Relaxed structures from a DFT study of an NbOI2-type monolayer of NbOBr2; at -4% biaxial strain

They can include metastable forms, forms that only their symmetry keeps from distorting, and reference structures, such as a clean host or a free molecule. Many lattices were held, and may come from another functional.

A free-standing sheet (4 Br, 2 Nb and 2 O atoms), relaxed in r2SCAN+rVV10:
8
Lattice="3.7144 0 0 0 6.7188 0 0 0 19" pbc="T T F"
Br 0.047 6.707 7.404
Br 0.047 3.323 7.647
O 1.904 5.075 9.4
Nb 0.047 1.461 9.499
Nb 0.047 5.256 9.567
O 1.904 1.645 9.665
Br 0.047 3.396 11.419
Br 0.047 0.012 11.661

A free-standing sheet (4 Br, 2 Nb and 2 O atoms), relaxed in r2SCAN+rVV10:
8
Lattice="3.7144 0 0 0 6.7188 0 0 0 19" pbc="T T F"
Br 0.047 0 7.375
Br 0.047 3.359 7.61
Nb 0.047 1.462 9.5
O 1.904 1.685 9.5
O 1.904 5.034 9.5
Nb 0.047 5.257 9.5
Br 0.047 3.359 11.39
Br 0.047 0 11.625

A free-standing sheet (4 Br, 2 Nb and 2 O atoms), relaxed in r2SCAN with the lattice free:
8
Lattice="3.8853 0 0 0 7.0329 0 0 0 19" pbc="T T F"
Br 0.016 0 7.399
Br 3.876 3.516 7.728
Nb 0.16 1.506 9.5
O 1.974 1.549 9.5
Nb 0.16 5.527 9.5
O 1.974 5.484 9.5
Br 3.876 3.516 11.272
Br 0.016 0 11.601

A free-standing sheet (4 Br, 2 Nb and 2 O atoms), relaxed in r2SCAN:
8
Lattice="3.7299 0 0 0 6.7516 0 0 0 19" pbc="T T F"
Br 0.047 6.743 7.405
Br 0.047 3.343 7.657
O 1.912 5.123 9.413
Nb 0.047 1.465 9.503
Nb 0.048 5.285 9.562
O 1.912 1.63 9.652
Br 0.047 3.409 11.409
Br 0.047 0.008 11.661

A free-standing sheet (4 Br, 2 Nb and 2 O atoms), relaxed in r2SCAN:
8
Lattice="3.7299 0 0 0 6.7516 0 0 0 19" pbc="T T F"
Br 0.047 0 7.375
Br 0.047 3.376 7.621
Nb 0.047 1.466 9.5
O 1.912 1.662 9.5
O 1.912 5.089 9.5
Nb 0.048 5.286 9.5
Br 0.047 3.376 11.379
Br 0.047 0 11.625

A free-standing sheet (4 Br, 2 Nb and 2 O atoms), relaxed in PBEsol:
8
Lattice="3.709 0 0 0 6.6869 0 0 0 19" pbc="T T F"
Br 0.047 6.677 7.424
Br 0.047 3.303 7.655
O 1.902 5.038 9.379
Nb 0.047 1.463 9.499
Nb 0.047 5.224 9.567
O 1.902 1.649 9.686
Br 0.047 3.384 11.411
Br 0.047 0.01 11.642

A free-standing sheet (4 Br, 2 Nb and 2 O atoms), relaxed in PBEsol:
8
Lattice="3.709 0 0 0 6.6869 0 0 0 19" pbc="T T F"
Br 0.047 0 7.395
Br 0.047 3.343 7.617
Nb 0.047 1.463 9.5
O 1.902 1.699 9.5
O 1.902 4.988 9.5
Nb 0.047 5.224 9.5
Br 0.047 3.343 11.383
Br 0.047 0 11.605

A free-standing sheet (4 Br, 2 Nb and 2 O atoms), relaxed in LDA:
8
Lattice="3.6614 0 0 0 6.6267 0 0 0 19" pbc="T T F"
Br 0.047 6.61 7.435
Br 0.046 3.264 7.651
O 1.877 4.95 9.35
Nb 0.047 1.454 9.491
Nb 0.046 5.172 9.575
O 1.877 1.677 9.715
Br 0.046 3.362 11.415
Br 0.047 0.017 11.63

A free-standing sheet (4 Br, 2 Nb and 2 O atoms), relaxed in LDA:
8
Lattice="3.6614 0 0 0 6.6267 0 0 0 19" pbc="T T F"
Br 0.047 0 7.407
Br 0.047 3.313 7.61
Nb 0.047 1.455 9.5
O 1.877 1.744 9.5
O 1.877 4.882 9.5
Nb 0.047 5.172 9.5
Br 0.047 3.313 11.39
Br 0.047 0 11.593
